Relaxed structures from a DFT study of an adatom of Se on free-standing monolayer GaSe

They can include metastable forms and reference structures, such as a clean host or a free molecule. Learned potentials proposed many of the starting structures, and made any amorphous part.

A slab (Ga72Se73), relaxed in HSE06:
145
Lattice="22.6561 0 0 -11.328 19.6207 0 0 0 21" pbc="T T F"
Se -9.286 18.442 6.886
Se -7.47 15.162 6.982
Se -5.538 18.508 6.982
Se 3.754 2.277 7.127
Se -3.719 15.227 7.128
Se 11.234 15.231 7.127
Se 7.566 2.201 7.174
Se 11.353 2.185 7.226
Se 13.228 5.443 7.248
Se 5.661 5.477 7.219
Se 9.443 5.46 7.22
Se 3.768 8.719 7.249
Se 7.544 8.725 7.233
Se 11.321 8.713 7.22
Se 15.112 8.696 7.226
Se -5.637 11.938 7.176
Se -1.861 11.959 7.214
Se 5.661 11.998 7.249
Se 9.416 11.98 7.219
Se 13.205 11.968 7.174
Se 0.041 15.253 7.214
Se -1.829 18.533 7.176
Se 15.138 2.177 7.293
Se 1.872 5.423 7.312
Se 17.012 5.422 7.293
Se -3.754 8.673 7.256
Se 0.004 8.686 7.274
Se 1.902 11.982 7.25
Se 3.808 15.274 7.274
Se 7.568 15.288 7.312
Se 1.94 18.535 7.256
Se 18.921 2.156 7.384
Se -1.862 5.366 7.362
Se 5.75 18.55 7.362
Se 0.036 2.089 7.456
Se 9.537 18.545 7.456
Ga 3.904 0.004 8.053
Ga 13.276 16.237 8.053
Ga -5.643 16.338 8.185
Ga 5.667 3.28 8.329
Ga -7.533 13.058 8.279
Ga -3.761 13.063 8.322
Ga 11.321 13.073 8.329
Ga -1.866 16.346 8.322
Ga -11.005 19.434 8.282
Ga -3.748 19.615 8.279
Ga 11.356 0.003 8.375
Ga 9.449 3.275 8.358
Ga 13.226 3.269 8.41
Ga 3.779 6.543 8.408
Ga 7.552 6.545 8.38
Ga 11.329 6.539 8.383
Ga 15.11 6.532 8.41
Ga -1.881 9.795 8.405
Ga 1.887 9.804 8.413
Ga 5.66 9.813 8.396
Ga 9.436 9.808 8.38
Ga 13.216 9.8 8.358
Ga 17.004 9.784 8.375
Ga 0.007 13.076 8.38
Ga 3.78 13.084 8.413
Ga 7.551 13.076 8.408
Ga 1.904 16.352 8.405
Ga 15.132 0.003 8.452
Ga 1.926 3.262 8.501
Ga 17.003 3.263 8.482
Ga 0.004 6.529 8.475
Ga 18.891 6.514 8.452
Ga 9.466 16.321 8.501
Ga 5.676 16.352 8.475
Ga 18.928 0.017 8.596
Ga 20.777 3.219 8.596
Ga 3.765 0.096 10.493
Ga 13.127 16.311 10.493
Se -10.041 18.878 10.531
Ga -5.713 16.379 10.645
Ga -7.585 13.154 10.738
Ga -3.856 19.613 10.738
Ga 11.288 0.003 10.83
Ga 5.627 3.258 10.789
Ga 9.42 3.267 10.813
Ga 7.543 6.536 10.836
Ga 11.318 6.546 10.84
Ga 9.439 9.82 10.836
Ga 13.209 9.829 10.813
Ga 16.97 9.843 10.83
Ga -3.8 13.103 10.777
Ga -0.019 13.091 10.836
Ga 11.32 13.118 10.789
Ga -1.92 16.36 10.777
Ga 15.072 0.001 10.906
Ga 13.196 3.274 10.866
Ga 16.971 3.282 10.939
Ga -0.008 6.55 10.928
Ga 3.77 6.548 10.863
Ga -3.793 6.567 10.906
Ga 15.091 6.555 10.866
Ga -1.902 9.828 10.861
Ga 1.878 9.817 10.87
Ga 5.657 9.814 10.852
Ga 3.766 13.086 10.87
Ga 7.543 13.082 10.863
Ga 1.866 16.354 10.861
Ga 5.652 16.352 10.928
Ga 1.854 3.247 10.97
Ga 9.443 16.392 10.97
Ga 18.884 0.016 11.052
Ga 20.757 3.258 11.052
Se -7.642 15.399 11.804
Se -5.829 18.539 11.804
Se 3.774 2.07 11.938
Se 7.515 2.155 11.92
Se 13.22 12.035 11.92
Se -5.712 12.062 11.925
Se -3.856 15.307 11.876
Se 11.422 15.317 11.938
Se -1.974 18.536 11.925
Se 11.291 2.178 11.989
Se 5.657 5.421 11.979
Se 9.428 5.442 11.982
Se 13.195 5.462 12.008
Se 3.776 8.728 12.015
Se 7.552 8.72 11.991
Se 11.329 8.735 11.982
Se -3.808 8.772 12.016
Se -0.014 8.753 12.038
Se 15.087 8.753 11.989
Se -1.928 12.028 11.976
Se 1.864 12.004 12.007
Se 5.657 11.987 12.015
Se 9.461 12.011 11.979
Se -0.052 15.276 11.976
Se 3.741 15.256 12.038
Se 1.827 18.532 12.016
Se 15.062 2.188 12.054
Se -1.918 5.506 12.089
Se 1.908 5.471 12.054
Se 16.964 5.483 12.054
Se 7.544 15.233 12.054
Se 5.6 18.529 12.089
Se 18.827 2.211 12.164
Se -0.017 2.385 12.338
Se 9.254 18.443 12.338
Ga -11.177 19.533 12.706
Se -9.704 18.682 14.114

A slab (Ga72Se73, charge -1, net moment 1 μB), relaxed in HSE06:
145
Lattice="22.6561 0 0 -11.328 19.6207 0 0 0 21" pbc="T T F"
Se 18.899 2.213 6.911
Se 5.645 18.498 6.911
Se -0.002 2.151 7.017
Se 3.769 2.176 6.971
Se 7.549 2.176 6.958
Se 11.33 2.177 6.95
Se 15.115 2.174 6.952
Se -1.878 5.446 6.974
Se 1.887 5.44 6.975
Se 5.663 5.448 6.963
Se 9.441 5.45 6.955
Se 13.22 5.45 6.95
Se 16.995 5.455 6.956
Se -3.772 8.721 6.962
Se 0.005 8.718 6.968
Se 3.779 8.719 6.969
Se 7.554 8.722 6.963
Se 11.33 8.724 6.958
Se 15.106 8.725 6.956
Se -5.665 11.995 6.968
Se -1.886 11.989 6.966
Se 1.892 11.988 6.968
Se 5.673 11.996 6.975
Se 9.44 11.999 6.97
Se 13.219 11.999 6.963
Se -7.569 15.271 7.003
Se -3.78 15.259 6.968
Se 0.001 15.256 6.962
Se 3.785 15.254 6.974
Se 7.576 15.276 7.017
Se 11.326 15.28 7.013
Se -9.458 18.523 7.013
Se -5.67 18.524 6.963
Se -1.891 18.526 6.956
Se 1.886 18.525 6.956
Se 9.428 18.538 7.033
Ga 18.815 0.038 8.131
Ga 1.883 3.258 8.142
Ga 5.658 3.263 8.115
Ga 9.443 3.266 8.104
Ga 13.227 3.264 8.099
Ga 17.019 3.258 8.099
Ga 20.76 3.259 8.135
Ga -3.771 6.537 8.114
Ga 0.003 6.537 8.126
Ga 3.774 6.535 8.119
Ga 7.553 6.54 8.111
Ga 11.333 6.54 8.104
Ga 15.109 6.542 8.106
Ga -5.662 9.811 8.113
Ga -1.885 9.808 8.117
Ga 1.89 9.809 8.121
Ga 5.668 9.814 8.119
Ga 9.443 9.819 8.115
Ga 13.219 9.819 8.111
Ga -7.554 13.083 8.131
Ga -3.775 13.08 8.119
Ga 0.004 13.079 8.117
Ga 3.78 13.08 8.126
Ga 7.56 13.09 8.142
Ga 11.33 13.087 8.134
Ga -1.888 16.348 8.113
Ga 1.893 16.348 8.114
Ga -5.667 16.352 8.131
Ga 5.67 16.363 8.135
Ga -7.557 19.615 8.134
Ga -3.782 19.614 8.111
Ga 0.001 19.615 8.106
Ga 3.799 19.603 8.099
Ga 9.45 16.376 8.217
Ga 13.203 16.358 8.193
Ga 11.311 19.599 8.217
Ga 17.024 3.245 10.556
Ga 20.761 3.246 10.595
Ga 1.881 3.256 10.597
Ga 5.658 3.261 10.571
Ga 9.444 3.265 10.56
Ga 13.229 3.263 10.554
Ga -3.773 6.533 10.57
Ga 0.001 6.534 10.581
Ga 3.775 6.536 10.576
Ga 7.554 6.539 10.566
Ga 11.334 6.539 10.56
Ga 15.112 6.538 10.561
Ga -5.66 9.808 10.57
Ga -1.885 9.807 10.574
Ga 1.89 9.809 10.577
Ga 5.667 9.814 10.575
Ga 9.444 9.82 10.571
Ga 13.221 9.817 10.566
Ga -7.552 13.08 10.587
Ga -3.774 13.079 10.575
Ga 0.004 13.08 10.574
Ga 3.782 13.082 10.581
Ga 7.561 13.094 10.597
Ga 11.333 13.114 10.586
Ga -1.884 16.349 10.57
Ga -5.664 16.351 10.587
Ga 1.896 16.352 10.57
Ga 5.682 16.369 10.595
Ga -7.578 19.6 10.586
Ga -3.779 19.613 10.566
Ga 0.006 19.615 10.561
Ga 3.813 19.606 10.556
Ga 7.621 19.581 10.604
Ga 9.475 16.367 10.687
Ga 13.198 16.361 10.659
Ga 11.332 19.582 10.687
Se 3.785 2.176 11.731
Se 7.558 2.178 11.713
Se 11.335 2.179 11.707
Se 15.113 2.175 11.697
Se 18.874 2.182 11.746
Se 5.67 5.447 11.719
Se 9.445 5.447 11.711
Se 13.221 5.445 11.707
Se 16.991 5.445 11.707
Se -1.888 5.451 11.725
Se 1.893 5.453 11.734
Se -3.774 8.717 11.721
Se 0.002 8.721 11.728
Se 3.78 8.718 11.725
Se 7.557 8.717 11.719
Se 11.333 8.716 11.713
Se 15.106 8.717 11.716
Se -5.656 11.983 11.727
Se -1.884 11.988 11.724
Se 1.889 11.988 11.728
Se 5.664 11.985 11.734
Se 9.448 11.985 11.731
Se 13.219 11.981 11.727
Se -7.532 15.249 11.748
Se -3.766 15.257 11.727
Se 0.004 15.26 11.721
Se 3.775 15.26 11.725
Se -5.654 18.533 11.727
Se -1.884 18.531 11.716
Se 1.892 18.534 11.707
Se 5.659 18.536 11.746
Se 0.002 2.192 11.764
Se 11.349 15.223 11.823
Se 7.543 15.253 11.764
Se -9.397 18.531 11.823
Se 9.573 18.454 12.023
Se 10.578 17.873 14.089

A slab (Ga72Se73, charge -1, net moment 1 μB), relaxed in HSE06:
145
Lattice="22.6561 0 0 -11.328 19.6207 0 0 0 21" pbc="T T F"
Se -0.006 2.22 6.908
Se 3.777 2.18 6.949
Se 7.562 2.184 6.947
Se 5.672 5.457 6.947
Se -9.409 18.505 6.908
Se 11.342 2.183 6.955
Se 15.123 2.183 6.967
Se 18.893 2.158 7.013
Se 17.004 5.447 6.971
Se -1.886 5.453 6.971
Se 1.897 5.462 6.953
Se 9.452 5.457 6.951
Se 13.229 5.455 6.96
Se -3.769 8.725 6.965
Se 0.007 8.728 6.959
Se 3.785 8.732 6.953
Se 7.562 8.731 6.955
Se 11.338 8.729 6.96
Se 15.114 8.726 6.965
Se -5.657 11.994 6.965
Se -1.879 11.996 6.963
Se 1.9 12.001 6.965
Se 5.673 12.006 6.96
Se 9.453 12.005 6.967
Se 13.22 12.003 6.971
Se -7.549 15.26 6.971
Se -3.766 15.263 6.959
Se 0.016 15.266 6.965
Se 3.805 15.277 7
Se 7.568 15.287 7.01
Se 11.316 15.283 7.013
Se -5.649 18.532 6.953
Se -1.873 18.533 6.953
Se 1.906 18.531 6.96
Se 5.695 18.53 7.01
Se 9.466 18.545 7.028
Ga 0.077 0.044 8.13
Ga 7.562 0.002 8.103
Ga 11.346 0 8.107
Ga 15.121 0.002 8.131
Ga -1.868 3.266 8.132
Ga 1.874 3.266 8.096
Ga 5.665 3.27 8.096
Ga 9.449 3.273 8.101
Ga 13.234 3.27 8.112
Ga 17.008 3.266 8.139
Ga -3.767 6.544 8.123
Ga 0.008 6.543 8.111
Ga 3.783 6.548 8.103
Ga 7.559 6.546 8.101
Ga 11.339 6.547 8.108
Ga 15.117 6.542 8.117
Ga -5.654 9.816 8.118
Ga -1.879 9.814 8.114
Ga 1.897 9.817 8.11
Ga 5.673 9.826 8.107
Ga 9.449 9.825 8.112
Ga 13.224 9.821 8.117
Ga -7.544 13.086 8.123
Ga -3.768 13.086 8.114
Ga 0.011 13.087 8.117
Ga 3.79 13.089 8.128
Ga 7.562 13.094 8.131
Ga 11.332 13.096 8.139
Ga -9.434 16.37 8.132
Ga -5.658 16.356 8.111
Ga -1.877 16.355 8.11
Ga 1.903 16.358 8.128
Ga -7.563 19.61 8.096
Ga 5.69 16.365 8.189
Ga 9.443 16.384 8.214
Ga 7.583 19.606 8.214
Ga 7.559 0 10.558
Ga 11.344 -0.001 10.563
Ga -1.87 3.252 10.592
Ga 1.868 3.253 10.553
Ga 5.663 3.269 10.551
Ga 9.447 3.272 10.557
Ga 13.234 3.268 10.568
Ga 17.012 3.263 10.594
Ga -3.765 6.54 10.578
Ga 0.009 6.54 10.567
Ga 3.78 6.546 10.558
Ga 7.558 6.545 10.557
Ga 11.338 6.546 10.563
Ga 15.117 6.542 10.573
Ga -5.654 9.816 10.574
Ga -1.879 9.813 10.571
Ga 1.896 9.815 10.567
Ga 5.671 9.824 10.563
Ga 9.448 9.827 10.568
Ga 13.224 9.821 10.573
Ga -7.546 13.09 10.578
Ga -3.769 13.087 10.571
Ga 0.009 13.085 10.573
Ga 3.788 13.086 10.583
Ga 7.56 13.119 10.583
Ga 11.332 13.101 10.594
Ga -9.447 16.375 10.592
Ga -5.66 16.359 10.567
Ga -1.88 16.355 10.567
Ga 1.899 16.358 10.583
Ga -7.577 19.612 10.553
Ga 3.814 19.608 10.583
Ga 11.272 19.588 10.602
Ga 5.693 16.367 10.655
Ga 9.415 16.376 10.685
Ga 7.561 19.586 10.685
Se 0.018 2.189 11.744
Se 3.778 2.181 11.693
Se 7.557 2.185 11.704
Se 11.334 2.185 11.71
Se 15.108 2.184 11.728
Se -1.876 5.457 11.722
Se 1.902 5.453 11.704
Se 5.671 5.451 11.704
Se 9.446 5.454 11.708
Se 13.222 5.454 11.716
Se 17 5.46 11.731
Se -3.766 8.727 11.725
Se 0.01 8.724 11.718
Se 3.786 8.724 11.713
Se 7.559 8.723 11.71
Se 11.335 8.723 11.717
Se 15.112 8.725 11.721
Se -5.653 11.995 11.725
Se -1.881 11.994 11.721
Se 1.892 11.99 11.724
Se 5.673 11.988 11.724
Se 9.445 11.991 11.728
Se 13.228 11.992 11.731
Se -7.54 15.268 11.722
Se -3.768 15.267 11.718
Se 0.002 15.264 11.724
Se 3.768 15.256 11.745
Se -9.423 18.542 11.744
Se -5.655 18.541 11.704
Se -1.879 18.537 11.713
Se 1.89 18.54 11.724
Se 18.89 2.197 11.761
Se 7.542 15.23 11.819
Se 11.348 15.261 11.761
Se 5.633 18.538 11.819
Se 9.322 18.462 12.021
Se 8.328 17.889 14.092

A slab (Ga72Se73, charge -2), relaxed in HSE06:
145
Lattice="22.6561 0 0 -11.328 19.6207 0 0 0 21" pbc="T T F"
Se -0.002 2.158 6.435
Se 9.436 5.448 6.449
Se 13.215 5.448 6.449
Se -3.777 8.72 6.446
Se 3.772 8.72 6.446
Se 11.325 8.721 6.449
Se -5.666 11.99 6.446
Se 5.66 11.99 6.446
Se -9.461 18.54 6.436
Se -1.891 18.528 6.446
Se 1.885 18.528 6.446
Se 9.455 18.539 6.434
Se 3.751 2.166 6.495
Se 7.54 2.178 6.454
Se 11.326 2.177 6.452
Se 15.111 2.178 6.454
Se 18.901 2.165 6.495
Se -1.893 5.439 6.482
Se 1.888 5.439 6.482
Se 5.656 5.441 6.454
Se 16.995 5.441 6.453
Se -0.003 8.717 6.45
Se 7.548 8.72 6.452
Se 15.103 8.72 6.452
Se -1.891 11.989 6.451
Se 1.886 11.989 6.451
Se 9.442 11.998 6.454
Se 13.209 11.998 6.453
Se -7.565 15.263 6.482
Se -3.78 15.26 6.45
Se -0.003 15.26 6.451
Se 3.775 15.26 6.45
Se 7.559 15.263 6.482
Se 11.325 15.286 6.495
Se -5.674 18.537 6.482
Se 5.669 18.536 6.482
Ga -1.809 3.219 7.624
Ga 1.805 3.219 7.623
Ga 5.632 3.252 7.614
Ga 9.427 3.262 7.6
Ga 13.225 3.262 7.6
Ga 17.02 3.251 7.614
Ga -3.77 6.534 7.607
Ga -0.002 6.529 7.615
Ga 3.765 6.535 7.607
Ga 7.538 6.533 7.6
Ga 11.326 6.539 7.598
Ga 15.113 6.533 7.6
Ga -5.66 9.813 7.598
Ga -1.889 9.804 7.601
Ga 1.883 9.804 7.601
Ga 5.655 9.813 7.599
Ga 9.437 9.822 7.6
Ga 13.214 9.822 7.6
Ga -7.555 13.089 7.607
Ga -3.782 13.084 7.601
Ga -0.003 13.079 7.6
Ga 3.777 13.084 7.601
Ga 7.549 13.089 7.608
Ga 11.325 13.114 7.614
Ga -9.445 16.445 7.624
Ga -5.676 16.355 7.615
Ga -1.896 16.35 7.601
Ga 1.891 16.35 7.601
Ga 5.67 16.354 7.615
Ga 9.44 16.445 7.623
Ga -7.638 19.574 7.623
Ga -3.787 19.615 7.607
Ga -0.002 19.611 7.599
Ga 3.782 19.614 7.608
Ga 7.634 19.574 7.623
Ga 22.651 -0.002 8.185
Ga -1.839 3.207 10.094
Ga 1.834 3.207 10.093
Ga 5.639 3.256 10.067
Ga 9.428 3.262 10.055
Ga 13.223 3.262 10.055
Ga 17.012 3.255 10.067
Ga -3.77 6.537 10.058
Ga -0.002 6.526 10.069
Ga 3.765 6.538 10.059
Ga 7.539 6.534 10.055
Ga 11.326 6.539 10.053
Ga 15.112 6.534 10.055
Ga -5.659 9.813 10.054
Ga -1.888 9.804 10.058
Ga 1.883 9.804 10.058
Ga 5.654 9.814 10.055
Ga 9.437 9.821 10.055
Ga 13.214 9.821 10.055
Ga -7.552 13.087 10.059
Ga -3.782 13.084 10.058
Ga -0.003 13.079 10.056
Ga 3.776 13.084 10.059
Ga 7.546 13.088 10.059
Ga 11.325 13.106 10.067
Ga -1.896 16.349 10.058
Ga 1.891 16.35 10.059
Ga -9.471 16.425 10.094
Ga -5.678 16.356 10.07
Ga 5.673 16.356 10.07
Ga 9.465 16.427 10.094
Ga -7.633 19.606 10.094
Ga -3.784 19.613 10.059
Ga -0.002 19.611 10.055
Ga 3.779 19.612 10.059
Ga 7.63 19.605 10.094
Se 3.774 2.179 11.232
Se 7.551 2.178 11.211
Se 11.326 2.177 11.199
Se 15.101 2.178 11.211
Se 18.878 2.178 11.231
Se 9.438 5.449 11.201
Se 13.213 5.449 11.201
Se -1.903 5.456 11.201
Se 1.899 5.456 11.201
Se 5.662 5.451 11.211
Se 16.99 5.45 11.211
Se -3.78 8.725 11.21
Se -0.003 8.724 11.213
Se 3.775 8.726 11.21
Se 7.548 8.72 11.199
Se 11.326 8.719 11.201
Se 15.103 8.72 11.199
Se -5.662 11.985 11.21
Se -1.89 11.99 11.204
Se 1.884 11.99 11.204
Se 5.656 11.985 11.21
Se 9.436 11.989 11.211
Se 13.215 11.989 11.211
Se -7.555 15.244 11.202
Se 7.55 15.245 11.202
Se -3.774 15.256 11.213
Se -0.003 15.258 11.204
Se 3.768 15.256 11.213
Se 11.325 15.26 11.232
Se -5.654 18.537 11.202
Se -1.884 18.527 11.21
Se 1.879 18.527 11.21
Se 5.649 18.537 11.201
Se -0.002 2.383 11.467
Se -9.265 18.428 11.466
Se 9.26 18.427 11.47
Ga 0 0 12.349
Se -0.001 -0.001 14.566

A slab (Ga72Se73, charge -2), relaxed in HSE06:
145
Lattice="22.6561 0 0 -11.328 19.6207 0 0 0 21" pbc="T T F"
Se 18.892 2.258 6.746
Se 5.598 18.474 6.746
Se 3.743 2.177 6.912
Se 7.526 2.18 6.889
Se 11.311 2.18 6.862
Se 15.105 2.175 6.855
Se 1.869 5.431 6.916
Se 5.644 5.45 6.899
Se -1.885 5.451 6.899
Se 9.421 5.456 6.879
Se 13.203 5.458 6.862
Se 16.977 5.472 6.866
Se -3.785 8.731 6.881
Se -0.007 8.721 6.897
Se 3.765 8.722 6.906
Se 7.538 8.731 6.899
Se 11.311 8.735 6.888
Se 15.087 8.74 6.875
Se -5.684 12.004 6.897
Se -1.902 11.994 6.892
Se 1.88 11.989 6.897
Se 5.667 12.01 6.917
Se 9.422 12.014 6.911
Se 13.198 12.016 6.899
Se -3.802 15.264 6.898
Se -0.018 15.256 6.882
Se 3.772 15.25 6.899
Se -5.699 18.527 6.9
Se -1.917 18.528 6.875
Se 1.857 18.526 6.867
Se -0.024 2.11 7.021
Se -7.595 15.281 6.95
Se 7.595 15.308 7.019
Se 11.291 15.311 7.013
Se -9.506 18.53 7.014
Se 9.385 18.557 7.009
Ga 5.632 3.261 8.05
Ga 9.429 3.267 8.024
Ga 13.224 3.261 8.002
Ga 17.036 3.252 7.986
Ga 7.535 6.545 8.04
Ga 11.321 6.545 8.023
Ga 15.097 6.55 8.019
Ga 18.872 6.537 8.028
Ga -1.9 9.811 8.041
Ga 9.428 9.836 8.05
Ga 13.204 9.833 8.037
Ga 16.979 9.816 8.034
Ga -3.792 13.085 8.046
Ga -0.01 13.084 8.042
Ga -1.904 16.352 8.034
Ga 1.882 16.352 8.029
Ga -3.805 19.612 8.037
Ga -0.016 19.615 8.019
Ga 3.81 19.585 7.986
Ga 18.686 0.107 8.111
Ga 1.855 3.249 8.099
Ga 20.712 3.249 8.061
Ga -0.017 6.537 8.059
Ga 3.752 6.534 8.055
Ga 1.874 9.814 8.052
Ga 5.654 9.828 8.055
Ga 3.766 13.09 8.059
Ga 7.551 13.113 8.099
Ga 11.31 13.105 8.083
Ga 15.083 13.094 8.07
Ga -5.69 16.355 8.07
Ga 5.65 16.402 8.06
Ga -7.587 19.616 8.083
Ga 13.185 16.363 8.179
Ga 9.44 16.459 8.269
Ga 11.23 19.557 8.271
Ga 17.058 3.208 10.448
Ga 3.858 19.587 10.448
Ga 20.713 3.231 10.527
Ga 5.636 3.26 10.506
Ga 9.436 3.265 10.479
Ga 13.232 3.256 10.456
Ga -0.02 6.532 10.514
Ga 3.753 6.535 10.511
Ga 7.539 6.543 10.495
Ga 11.327 6.539 10.479
Ga 15.107 6.535 10.472
Ga 18.867 6.529 10.485
Ga -1.901 9.808 10.498
Ga 1.873 9.814 10.508
Ga 5.653 9.826 10.511
Ga 9.431 9.833 10.506
Ga 13.212 9.822 10.492
Ga 16.983 9.807 10.491
Ga -3.787 13.082 10.502
Ga -0.008 13.086 10.498
Ga 3.769 13.094 10.514
Ga 11.315 13.126 10.53
Ga 15.091 13.084 10.526
Ga -5.678 16.353 10.527
Ga -1.894 16.353 10.491
Ga 1.887 16.36 10.485
Ga 5.667 16.411 10.526
Ga -7.6 19.602 10.53
Ga -3.792 19.611 10.492
Ga 0.002 19.614 10.473
Ga 1.854 3.244 10.551
Ga 7.554 13.117 10.551
Ga 13.191 16.361 10.645
Ga 7.873 19.429 10.564
Ga 9.468 16.523 10.767
Ga 11.19 19.506 10.768
Se 7.55 2.181 11.634
Se 11.331 2.181 11.615
Se 15.117 2.168 11.577
Se 9.436 5.448 11.63
Se 13.213 5.44 11.615
Se 16.977 5.433 11.603
Se -1.909 5.456 11.646
Se 5.657 5.452 11.649
Se -3.788 8.717 11.639
Se 7.543 8.719 11.648
Se 11.323 8.715 11.634
Se 15.096 8.713 11.634
Se -1.896 11.99 11.646
Se -0.007 15.266 11.64
Se 3.757 15.269 11.646
Se -1.89 18.535 11.634
Se 1.89 18.545 11.603
Se -0.033 2.203 11.705
Se 3.775 2.181 11.68
Se 18.861 2.157 11.666
Se 1.874 5.458 11.672
Se -0.015 8.726 11.655
Se 3.763 8.723 11.654
Se -5.663 11.978 11.653
Se 1.872 11.993 11.656
Se 5.646 11.992 11.672
Se 9.435 11.985 11.68
Se 13.21 11.974 11.66
Se -7.521 15.238 11.703
Se -3.769 15.259 11.653
Se 7.513 15.272 11.704
Se -5.656 18.536 11.661
Se 5.67 18.551 11.666
Se 11.36 15.195 11.792
Se -9.37 18.53 11.792
Se 9.742 18.353 12.448
Se 11.004 17.629 14.254

A slab (Ga72Se73, charge +2), relaxed in r2SCAN+rVV10:
145
Lattice="22.5035 0 0 -11.2517 19.4886 0 0 0 21" pbc="T T F"
Se -7.418 15.065 7.11
Se 11.21 15.086 7.133
Se -9.242 18.341 7.119
Se -5.495 18.385 7.094
Se 3.757 2.266 7.209
Se -3.697 15.127 7.241
Se 7.532 2.185 7.28
Se 11.288 2.169 7.321
Se 5.64 5.442 7.307
Se 9.395 5.419 7.307
Se 13.151 5.401 7.342
Se 11.259 8.644 7.302
Se 15.024 8.627 7.321
Se 3.747 8.663 7.326
Se 7.503 8.66 7.306
Se -5.591 11.853 7.276
Se -1.85 11.878 7.312
Se 1.882 11.899 7.332
Se 5.616 11.901 7.318
Se 9.358 11.886 7.301
Se 13.139 11.866 7.261
Se 0.034 15.148 7.309
Se 7.466 15.146 7.292
Se -1.814 18.407 7.278
Se 15.044 2.16 7.409
Se 1.868 5.407 7.381
Se 16.904 5.383 7.399
Se -3.722 8.61 7.355
Se 0.004 8.626 7.369
Se 3.771 15.167 7.366
Se 1.919 18.41 7.351
Se 5.679 18.413 7.408
Se 18.8 2.156 7.466
Se -1.842 5.325 7.475
Se 0.049 2.069 7.674
Se 9.474 18.408 7.725
Ga 3.93 0.04 8.176
Ga 13.177 16.096 8.165
Ga -5.594 16.232 8.307
Ga 7.548 -0.002 8.393
Ga 5.661 3.273 8.43
Ga -7.471 12.949 8.388
Ga -3.731 12.971 8.436
Ga 11.264 12.951 8.398
Ga 9.389 16.059 8.439
Ga -1.849 16.236 8.436
Ga 11.278 0.009 8.484
Ga 9.407 3.259 8.464
Ga 13.134 3.252 8.52
Ga 3.775 6.514 8.493
Ga 7.525 6.504 8.474
Ga 11.265 6.49 8.484
Ga 15.008 6.486 8.52
Ga -1.867 9.733 8.512
Ga 1.881 9.74 8.507
Ga 5.633 9.735 8.48
Ga 9.383 9.719 8.467
Ga 13.138 9.711 8.458
Ga 16.894 9.711 8.483
Ga 0.007 12.986 8.483
Ga 3.751 12.98 8.499
Ga 7.487 12.97 8.47
Ga 1.878 16.24 8.506
Ga 5.636 16.23 8.537
Ga -10.929 19.32 8.503
Ga 1.98 3.29 8.574
Ga 16.886 3.252 8.597
Ga -3.742 6.479 8.565
Ga 0.017 6.496 8.577
Ga 3.757 19.484 8.556
Ga 18.692 0.044 8.654
Ga 20.61 3.219 8.716
Ga 3.916 0.168 10.593
Ga 13.06 16.046 10.589
Ga -5.649 16.263 10.742
Ga 7.475 0.005 10.834
Ga 11.259 12.955 10.844
Ga 14.988 13.011 10.826
Se -9.777 18.698 10.77
Ga 11.211 0.012 10.916
Ga 5.662 3.28 10.873
Ga 9.388 3.259 10.897
Ga 3.785 6.542 10.925
Ga 7.523 6.504 10.908
Ga 11.253 6.499 10.919
Ga 5.634 9.742 10.913
Ga 9.384 9.725 10.898
Ga 13.127 9.732 10.891
Ga -1.885 9.767 10.945
Ga 1.876 9.757 10.941
Ga 16.86 9.766 10.916
Ga -3.764 13.006 10.867
Ga -0.015 13 10.916
Ga 3.738 12.982 10.93
Ga 7.474 12.955 10.911
Ga 9.344 15.932 10.851
Ga -1.894 16.247 10.868
Ga 1.843 16.241 10.938
Ga 14.92 0 10.994
Ga 1.97 3.344 11.002
Ga 13.102 3.262 10.953
Ga 16.834 3.289 11.039
Ga 0.008 6.531 11.007
Ga 14.984 6.512 10.954
Ga 18.723 6.543 10.995
Ga 5.606 16.23 10.974
Ga 18.445 0.141 11.075
Ga 20.541 3.303 11.14
Se 9.259 18.359 11.639
Se -7.57 15.262 11.918
Se -5.74 18.411 11.935
Se 7.496 2.151 12.024
Se 9.393 11.916 12.038
Se 13.135 11.929 12.015
Se -5.66 11.967 12.033
Se -3.822 15.198 11.981
Se 11.309 15.17 12.031
Se -1.944 18.408 12.036
Se 3.794 2.108 12.051
Se 11.225 2.165 12.094
Se 5.643 5.412 12.07
Se 9.378 5.411 12.077
Se 13.112 5.426 12.111
Se -3.774 8.718 12.12
Se -0.004 8.702 12.13
Se 3.767 8.686 12.099
Se 7.511 8.665 12.077
Se 11.257 8.671 12.073
Se 14.991 8.689 12.09
Se -1.906 11.946 12.076
Se 1.859 11.923 12.095
Se 5.621 11.898 12.09
Se 3.727 15.148 12.101
Se 7.483 15.109 12.142
Se -0.045 15.166 12.075
Se 1.797 18.399 12.119
Se 14.958 2.169 12.151
Se -1.899 5.496 12.201
Se 1.932 5.487 12.153
Se 16.851 5.456 12.165
Se 5.504 18.369 12.225
Se 18.69 2.201 12.318
Ga 0.053 0.209 12.421
Se 0.058 2.542 12.423
Se 10.053 18.419 13.906
